Relaxed point defects in Li2O39Zn8Mg30 (P4/mmm)

Each is one defect in a periodic cell, named by the atoms that it adds and removes. Nearby atoms may have rearranged, and its site needn't be the most stable one. Unless it was free, the lattice is the bulk crystal's, which may come from another functional.

One O vacancy (Li10Mg150O194Zn40), relaxed in r2SCAN:
394
Lattice="8.4072 -4.2036 0 4.2036 8.4072 0 0 0 42.2963" pbc="T T T"
Li 4.224 -2.112 0
O 6.23 -2.112 0
Li 8.092 -2.111 0
Li 2.111 -0.315 0
Li 6.305 0 0
Li 10.499 0.315 0
Li 4.518 2.111 0
O 6.381 2.112 0
Li 8.386 2.112 0
O 10.499 2.177 0
Li 6.315 4.224 0
Li 10.499 4.183 0
O 6.316 6.23 0
Li 4.204 6.305 0
Mg 6.275 -2.105 1.973
O 8.433 -2.106 2.01
O 2.106 0.026 2.01
O 4.178 2.106 2.01
Mg 6.336 2.105 1.973
Mg 10.506 2.133 1.973
O 2.098 4.178 2.01
Mg 6.309 6.275 1.973
Zn 4.209 -0.008 2.145
O 6.305 0 2.085
Zn 8.401 0.008 2.145
Mg 2.102 2.102 2.071
O 8.419 2.114 2.103
Zn 4.212 4.209 2.145
O 6.318 4.192 2.103
O 10.497 4.215 2.103
Zn 12.603 4.198 2.145
O 4.204 6.305 2.085
O 8.396 6.293 2.103
Zn 8.407 4.204 2.214
Mg 4.202 -2.099 4.196
O 6.311 -2.098 4.192
Mg 8.397 -2.101 4.185
O 0.006 0.006 4.216
Mg 2.101 -0.011 4.185
O 4.197 0.006 4.216
Mg 6.305 0 4.184
O 8.414 -0.006 4.216
Mg 10.51 0.011 4.185
O 2.102 2.102 4.173
Mg 4.214 2.101 4.185
O 6.3 2.098 4.192
Mg 8.409 2.099 4.196
O 10.512 2.097 4.192
O 4.197 4.197 4.216
Mg 6.302 4.202 4.196
Mg 10.512 4.205 4.196
Mg 4.204 6.305 4.184
O 6.302 6.311 4.192
O 8.407 4.204 4.252
O 4.203 -2.098 6.31
Mg 6.306 -2.1 6.303
O 8.41 -2.102 6.305
Mg 0.002 0 6.311
O 2.102 0.003 6.305
Mg 4.203 0.002 6.311
O 6.305 0 6.306
Mg 8.408 -0.002 6.311
Mg 2.102 2.102 6.302
O 4.201 2.102 6.305
Mg 6.305 2.1 6.303
O 8.407 2.098 6.31
Mg 10.51 2.101 6.303
O 2.102 4.201 6.305
Mg 4.202 4.203 6.311
O 6.302 4.203 6.31
Mg 8.407 4.204 6.318
O 10.513 4.204 6.31
O 4.204 6.305 6.306
Mg 6.304 6.306 6.303
Mg 4.204 -2.1 8.424
O 6.306 -2.102 8.43
Mg 8.408 -2.102 8.423
O 0.001 0 8.391
Mg 2.102 0.001 8.423
O 4.203 0.001 8.391
Mg 6.305 0 8.423
O 8.407 -0.001 8.391
O 2.102 2.102 8.43
Mg 4.203 2.102 8.423
O 6.305 2.102 8.43
Mg 8.407 2.1 8.424
O 10.509 2.101 8.43
Mg 2.102 4.203 8.423
O 4.202 4.203 8.391
Mg 6.304 4.204 8.424
O 8.407 4.204 8.392
Mg 10.51 4.204 8.424
Mg 4.204 6.305 8.423
O 6.305 6.306 8.43
O 4.204 -2.102 10.538
Mg 6.306 -2.102 10.541
O 8.407 -2.102 10.538
Zn 0 0 10.528
O 2.102 0 10.538
Zn 4.204 0 10.528
O 6.305 0 10.538
Zn 8.407 0 10.528
Mg 2.102 2.102 10.541
O 4.203 2.102 10.538
Mg 6.305 2.102 10.541
O 8.407 2.102 10.538
Mg 10.509 2.102 10.541
O 2.102 4.203 10.538
Zn 4.203 4.204 10.528
O 6.305 4.204 10.538
Zn 8.407 4.204 10.528
O 10.509 4.204 10.538
O 4.204 6.305 10.538
Mg 6.305 6.306 10.541
Mg 4.204 -2.102 12.659
O 6.305 -2.102 12.66
Mg 8.407 -2.102 12.659
O 0 0 12.657
Mg 2.102 0 12.659
O 4.204 0 12.657
Mg 6.305 0 12.659
O 8.407 0 12.657
O 2.102 2.102 12.66
Mg 4.204 2.102 12.659
O 6.305 2.102 12.66
Mg 8.407 2.102 12.659
O 10.509 2.102 12.66
Mg 2.102 4.204 12.659
O 4.204 4.204 12.657
Mg 6.305 4.204 12.659
O 8.407 4.204 12.657
Mg 10.509 4.204 12.659
Mg 4.204 6.305 12.659
O 6.305 6.305 12.66
O 4.204 -2.102 14.781
Mg 6.305 -2.102 14.781
O 8.407 -2.102 14.781
Zn 0 0 14.78
O 2.102 0 14.781
Zn 4.204 0 14.78
O 6.305 0 14.781
Zn 8.407 0 14.78
Mg 2.102 2.102 14.782
O 4.204 2.102 14.781
Mg 6.305 2.102 14.781
O 8.407 2.102 14.781
Mg 10.509 2.102 14.781
O 2.102 4.204 14.781
Zn 4.204 4.204 14.78
O 6.305 4.204 14.781
Zn 8.407 4.204 14.78
O 10.509 4.204 14.781
O 4.204 6.305 14.781
Mg 6.305 6.305 14.781
Mg 4.204 -2.102 16.903
O 6.305 -2.102 16.903
Mg 8.407 -2.102 16.903
O 0 0 16.903
Mg 2.102 0 16.903
O 4.204 0 16.903
Mg 6.305 0 16.903
O 8.407 0 16.903
O 2.102 2.102 16.903
Mg 4.204 2.102 16.903
O 6.305 2.102 16.903
Mg 8.407 2.102 16.903
O 10.509 2.102 16.903
Mg 2.102 4.204 16.903
O 4.204 4.204 16.903
Mg 6.305 4.204 16.903
O 8.407 4.204 16.903
Mg 10.509 4.204 16.903
Mg 4.204 6.305 16.903
O 6.305 6.305 16.903
O 4.204 -2.102 19.026
Mg 6.305 -2.102 19.026
O 8.407 -2.102 19.026
Zn 0 0 19.026
O 2.102 0 19.026
Zn 4.204 0 19.026
O 6.305 0 19.026
Zn 8.407 0 19.026
Mg 2.102 2.102 19.026
O 4.204 2.102 19.026
Mg 6.305 2.102 19.026
O 8.407 2.102 19.026
Mg 10.509 2.102 19.026
O 2.102 4.204 19.026
Zn 4.204 4.204 19.026
O 6.305 4.204 19.026
Zn 8.407 4.204 19.026
O 10.509 4.204 19.026
O 4.204 6.305 19.026
Mg 6.305 6.305 19.026
Mg 4.204 -2.102 21.148
O 6.305 -2.102 21.148
Mg 8.407 -2.102 21.148
O 0 0 21.148
Mg 2.102 0 21.148
O 4.204 0 21.148
Mg 6.305 0 21.148
O 8.407 0 21.148
O 2.102 2.102 21.148
Mg 4.204 2.102 21.148
O 6.305 2.102 21.148
Mg 8.407 2.102 21.148
O 10.509 2.102 21.148
Mg 2.102 4.204 21.148
O 4.204 4.204 21.148
Mg 6.305 4.204 21.148
O 8.407 4.204 21.148
Mg 10.509 4.204 21.148
Mg 4.204 6.305 21.148
O 6.305 6.305 21.148
O 4.204 -2.102 23.271
Mg 6.305 -2.102 23.27
O 8.407 -2.102 23.271
Zn 0 0 23.271
O 2.102 0 23.271
Zn 4.204 0 23.271
O 6.305 0 23.271
Zn 8.407 0 23.271
Mg 2.102 2.102 23.27
O 4.204 2.102 23.271
Mg 6.305 2.102 23.27
O 8.407 2.102 23.271
Mg 10.509 2.102 23.27
O 2.102 4.204 23.271
Zn 4.204 4.204 23.271
O 6.305 4.204 23.271
Zn 8.407 4.204 23.271
O 10.509 4.204 23.271
O 4.204 6.305 23.271
Mg 6.305 6.305 23.27
Mg 4.204 -2.102 25.393
O 6.305 -2.102 25.393
Mg 8.407 -2.102 25.393
O 0 0 25.393
Mg 2.102 0 25.393
O 4.204 0 25.393
Mg 6.305 0 25.393
O 8.407 0 25.393
O 2.102 2.102 25.393
Mg 4.204 2.102 25.393
O 6.305 2.102 25.393
Mg 8.407 2.102 25.393
O 10.509 2.102 25.393
Mg 2.102 4.204 25.393
O 4.204 4.204 25.393
Mg 6.305 4.204 25.393
O 8.407 4.204 25.393
Mg 10.509 4.204 25.393
Mg 4.204 6.305 25.393
O 6.305 6.305 25.393
O 4.204 -2.102 27.515
Mg 6.305 -2.102 27.515
O 8.407 -2.102 27.515
Zn 0 0 27.516
O 2.102 0 27.515
Zn 4.204 0 27.516
O 6.305 0 27.515
Zn 8.407 0 27.516
Mg 2.102 2.102 27.515
O 4.204 2.102 27.515
Mg 6.305 2.102 27.515
O 8.407 2.102 27.515
Mg 10.509 2.102 27.515
O 2.102 4.204 27.515
Zn 4.204 4.204 27.516
O 6.305 4.204 27.515
Zn 8.407 4.204 27.516
O 10.509 4.204 27.515
O 4.204 6.305 27.515
Mg 6.305 6.305 27.515
Mg 4.204 -2.102 29.637
O 6.305 -2.102 29.637
Mg 8.407 -2.102 29.637
O 0 0 29.639
Mg 2.102 0 29.637
O 4.204 0 29.639
Mg 6.305 0 29.637
O 8.407 0 29.639
O 2.102 2.102 29.636
Mg 4.204 2.102 29.637
O 6.305 2.102 29.637
Mg 8.407 2.102 29.637
O 10.509 2.102 29.637
Mg 2.102 4.204 29.637
O 4.204 4.204 29.639
Mg 6.305 4.204 29.637
O 8.407 4.204 29.64
Mg 10.509 4.204 29.637
Mg 4.204 6.305 29.637
O 6.305 6.305 29.637
O 4.204 -2.102 31.759
Mg 6.306 -2.102 31.756
O 8.407 -2.102 31.758
Zn 0 0 31.768
O 2.102 0 31.758
Zn 4.204 0 31.768
O 6.305 0 31.758
Zn 8.407 0 31.768
Mg 2.102 2.102 31.755
O 4.203 2.102 31.758
Mg 6.305 2.102 31.756
O 8.407 2.102 31.759
Mg 10.509 2.102 31.756
O 2.102 4.203 31.758
Zn 4.203 4.204 31.768
O 6.305 4.204 31.759
Zn 8.407 4.204 31.769
O 10.509 4.204 31.759
O 4.204 6.305 31.758
Mg 6.305 6.306 31.756
Mg 4.204 -2.1 33.873
O 6.306 -2.102 33.866
Mg 8.408 -2.102 33.873
O 0.001 0 33.905
Mg 2.102 0.001 33.873
O 4.203 0.001 33.905
Mg 6.305 0 33.873
O 8.407 -0.001 33.905
O 2.102 2.102 33.867
Mg 4.203 2.102 33.873
O 6.305 2.102 33.866
Mg 8.407 2.1 33.873
O 10.509 2.101 33.866
Mg 2.102 4.203 33.873
O 4.202 4.203 33.905
Mg 6.304 4.204 33.873
O 8.407 4.204 33.904
Mg 10.51 4.204 33.873
Mg 4.204 6.305 33.873
O 6.305 6.306 33.866
O 4.203 -2.098 35.986
Mg 6.306 -2.1 35.993
O 8.41 -2.102 35.992
Mg 0.002 0 35.985
O 2.102 0.003 35.992
Mg 4.203 0.002 35.985
O 6.305 0 35.99
Mg 8.408 -0.002 35.985
Mg 2.102 2.102 35.995
O 4.201 2.102 35.992
Mg 6.305 2.1 35.993
O 8.407 2.098 35.986
Mg 10.51 2.101 35.993
O 2.102 4.201 35.992
Mg 4.202 4.203 35.985
O 6.302 4.203 35.986
Mg 8.407 4.204 35.978
O 10.513 4.204 35.986
O 4.204 6.305 35.99
Mg 6.304 6.306 35.993
O 8.407 4.204 38.044
Mg 4.202 -2.099 38.101
O 6.311 -2.098 38.105
Mg 8.397 -2.101 38.111
O 0.006 0.006 38.08
Mg 2.101 -0.011 38.111
O 4.197 0.006 38.08
Mg 6.305 0 38.112
O 8.414 -0.006 38.08
Mg 10.51 0.011 38.111
O 2.102 2.102 38.123
Mg 4.214 2.101 38.111
O 6.3 2.098 38.105
Mg 8.409 2.099 38.101
O 10.512 2.097 38.105
O 4.197 4.197 38.08
Mg 6.302 4.202 38.101
Mg 10.512 4.205 38.101
Mg 4.204 6.305 38.112
O 6.302 6.311 38.105
Zn 8.407 4.204 40.082
Zn 4.209 -0.008 40.151
O 6.305 0 40.211
Zn 8.401 0.008 40.151
Mg 2.102 2.102 40.225
O 8.419 2.114 40.193
Zn 4.212 4.209 40.151
O 6.318 4.192 40.193
O 10.497 4.215 40.193
Zn 12.603 4.198 40.151
O 4.204 6.305 40.211
O 8.396 6.293 40.193
Mg 6.275 -2.105 40.324
O 8.433 -2.106 40.287
O 2.106 0.026 40.287
O 4.178 2.106 40.287
Mg 6.336 2.105 40.324
Mg 10.506 2.133 40.324
O 2.098 4.178 40.287
Mg 6.309 6.275 40.324
